Relaxed point defects in Hf4TaN4 (I4/m)

Each is one defect in a periodic cell, named by the atoms that it adds and removes. Nearby atoms may have rearranged, and its site needn't be the most stable one. Unless it was free, the lattice is the bulk crystal's, which may come from another functional.

Fe in place of one Hf atom (FeHf31N32Ta8, net moment 3.1 μB), relaxed in PBEsol:
72
Lattice="-6.9844 6.9844 0 6.9844 0 9.0775 13.9689 13.9689 18.1551" pbc="T T T"
Hf -4.897 7.706 2.236
N -1.39 4.173 2.263
N 0.691 4.895 4.533
N -2.09 6.298 4.537
Hf -2.791 8.375 4.537
Hf 1.401 2.794 4.55
N 4.183 1.398 6.81
Ta 3.501 3.485 6.818
Hf 0.705 4.887 6.812
N 2.807 5.59 6.812
Hf 2.087 7.707 6.844
Hf -0.687 9.087 6.843
N -1.39 11.157 6.817
Ta 6.983 0.014 9.079
N 6.299 2.067 9.079
Hf 5.624 4.157 9.079
Hf 2.81 5.565 9.079
N 4.896 6.301 9.079
N 2.065 7.658 9.079
Hf 4.152 8.391 9.079
Fe 1.691 9.944 9.08
N 0.675 11.892 9.079
N 8.388 2.806 11.346
Hf 7.696 4.851 11.321
Hf 4.881 6.278 11.344
N 4.165 8.387 11.336
Hf 6.274 9.085 11.349
Ta 3.473 10.475 11.309
N 2.805 12.567 11.338
N 5.582 11.162 11.353
Hf 2.1 14.674 11.35
Hf 9.777 5.595 13.617
Ta 6.989 6.994 13.614
N 9.078 7.673 13.626
N 6.305 9.079 13.624
Hf 8.386 9.778 13.607
Hf 5.604 11.177 13.622
N 7.675 11.879 13.624
N 4.895 13.282 13.62
Hf 4.194 15.36 13.621
Hf 11.866 6.278 15.891
N 11.15 8.387 15.899
N 8.388 9.79 15.889
Ta 10.457 10.475 15.926
Hf 7.696 11.835 15.914
N 9.789 12.567 15.897
Hf 9.084 14.674 15.885
Hf 6.274 16.069 15.886
N 5.582 18.146 15.882
Ta 13.953 7.01 18.156
N 13.276 9.076 18.156
Hf 12.58 11.18 18.156
Hf 9.764 12.555 18.156
N 11.876 13.296 18.156
N 9.053 14.64 18.156
Hf 11.148 15.353 18.156
Hf 8.367 16.764 18.156
N 7.676 18.876 18.156
N 15.365 9.794 20.426
Hf 14.674 11.872 20.423
Hf 11.87 13.271 20.425
N 11.167 15.367 20.425
Hf 13.282 16.072 20.392
Ta 10.485 17.454 20.417
N 9.791 19.559 20.423
Hf 16.762 12.579 22.695
Ta 13.973 13.978 22.699
N 16.063 14.657 22.687
N 13.29 16.063 22.689
Hf 12.588 18.161 22.69
Hf 18.855 13.271 24.965
N 15.365 16.778 24.964

Fe in place of one Ta atom (FeHf32N32Ta7, net moment 2.5 μB), relaxed in PBEsol:
72
Lattice="-6.9844 6.9844 0 6.9844 0 9.0775 13.9689 13.9689 18.1551" pbc="T T T"
Hf -4.874 7.689 2.237
N -1.396 4.18 2.277
Hf 1.395 2.792 4.534
N 0.688 4.895 4.549
N -2.088 6.302 4.549
Hf -2.787 8.378 4.547
Ta 0.003 6.986 4.591
N 4.187 1.399 6.821
Ta 3.496 3.494 6.812
Hf 0.706 4.879 6.843
N 2.805 5.589 6.821
Hf 2.111 7.689 6.843
Hf -0.699 9.093 6.843
N -1.396 11.164 6.803
N 6.303 2.097 9.079
Hf 5.591 4.219 9.079
Hf 2.774 5.602 9.079
N 4.886 6.307 9.079
Fe 0.003 6.988 9.079
N 2.099 7.672 9.079
Hf 4.221 8.383 9.079
Hf 1.388 9.757 9.079
N 0.683 11.868 9.079
N 8.385 2.803 11.337
Ta 3.496 10.479 11.346
N 5.591 11.17 11.337
Hf 7.688 4.885 11.353
Hf 4.887 6.286 11.353
N 4.181 8.386 11.354
Hf 6.287 9.088 11.353
N 2.81 12.571 11.354
Hf 2.105 14.671 11.353
Hf 9.778 5.595 13.624
N 9.079 7.671 13.627
N 6.303 9.078 13.627
Hf 8.379 9.777 13.624
Hf 5.596 11.18 13.611
N 7.672 11.879 13.608
N 4.896 13.286 13.608
Hf 4.198 15.362 13.611
Hf 11.871 6.286 15.882
N 11.166 8.386 15.881
N 8.385 9.788 15.898
Ta 10.48 10.479 15.889
Hf 7.688 11.869 15.882
N 9.794 12.571 15.881
Hf 9.089 14.671 15.882
Hf 6.287 16.072 15.882
N 5.591 18.154 15.898
N 13.293 9.089 18.156
Hf 12.588 11.2 18.156
Hf 9.755 12.574 18.156
N 11.878 13.285 18.156
Ta 6.988 13.971 18.156
N 9.09 14.65 18.156
Hf 11.202 15.355 18.156
Hf 8.385 16.738 18.156
N 7.673 18.86 18.156
N 15.372 9.793 20.432
Hf 14.675 11.864 20.392
Hf 11.865 13.268 20.392
N 11.171 15.368 20.415
Hf 13.27 16.078 20.392
Ta 10.48 17.463 20.423
N 9.789 19.558 20.415
Ta 13.972 13.971 22.644
Hf 16.763 12.579 22.689
N 16.064 14.655 22.686
N 13.288 16.062 22.686
Hf 12.581 18.165 22.702
Hf 18.85 13.268 24.998
N 15.372 16.777 24.958

Fe in place of one N atom (FeHf32N31Ta8), relaxed in PBEsol:
72
Lattice="-6.9844 6.9844 0 6.9844 0 9.0775 13.9689 13.9689 18.1551" pbc="T T T"
N -1.419 4.165 2.298
Hf -4.874 7.677 2.282
N -2.083 6.299 4.531
Hf -2.788 8.369 4.539
Hf 1.397 2.774 4.566
N 0.692 4.874 4.583
N 4.173 1.394 6.809
Ta 3.486 3.483 6.796
Hf 0.704 4.891 6.817
N 2.824 5.577 6.817
Hf 2.11 7.677 6.798
Hf -0.697 9.086 6.8
N -1.419 11.149 6.782
N 6.293 2.042 9.079
Hf 5.511 4.126 9.079
Hf 2.788 5.598 9.079
N 4.862 6.32 9.079
Ta 0.017 6.98 9.079
N 2.093 7.65 9.079
Hf 4.178 8.407 9.079
Hf 1.404 9.727 9.079
Fe 0.647 12 9.079
Hf 4.907 6.275 11.327
N 5.587 11.173 11.346
Hf 2.094 14.662 11.336
N 8.403 2.775 11.39
Hf 7.727 4.845 11.437
N 4.174 8.389 11.354
Hf 6.278 9.097 11.363
Ta 3.498 10.48 11.365
N 2.839 12.577 11.383
Hf 9.792 5.591 13.635
Ta 6.994 6.967 13.608
N 9.084 7.66 13.614
N 6.306 9.064 13.616
Hf 8.382 9.758 13.592
Hf 5.594 11.171 13.607
N 7.677 11.858 13.574
N 4.901 13.283 13.627
Ta 6.994 13.952 13.627
Hf 4.196 15.353 13.619
N 8.403 9.759 15.845
Hf 7.727 11.83 15.798
Hf 11.892 6.275 15.909
N 11.159 8.389 15.881
Ta 10.483 10.48 15.87
N 9.823 12.577 15.852
Hf 9.078 14.662 15.899
Hf 6.278 16.082 15.872
N 5.587 18.157 15.889
Ta 13.907 7.188 18.156
N 13.244 9.176 18.156
Hf 12.582 11.218 18.156
Hf 9.846 12.574 18.156
N 11.899 13.33 18.156
N 9.095 14.698 18.156
Hf 11.171 15.359 18.156
Hf 8.369 16.788 18.156
N 7.675 18.877 18.156
N 15.372 9.8 20.421
Hf 14.673 11.875 20.418
Hf 11.879 13.273 20.444
N 11.158 15.363 20.426
Hf 13.272 16.07 20.436
Ta 10.471 17.452 20.439
N 9.808 19.545 20.418
Hf 16.777 12.576 22.678
N 16.069 14.644 22.698
N 13.291 16.048 22.696
Hf 12.578 18.155 22.706
Hf 18.864 13.273 24.946
N 15.372 16.784 24.969
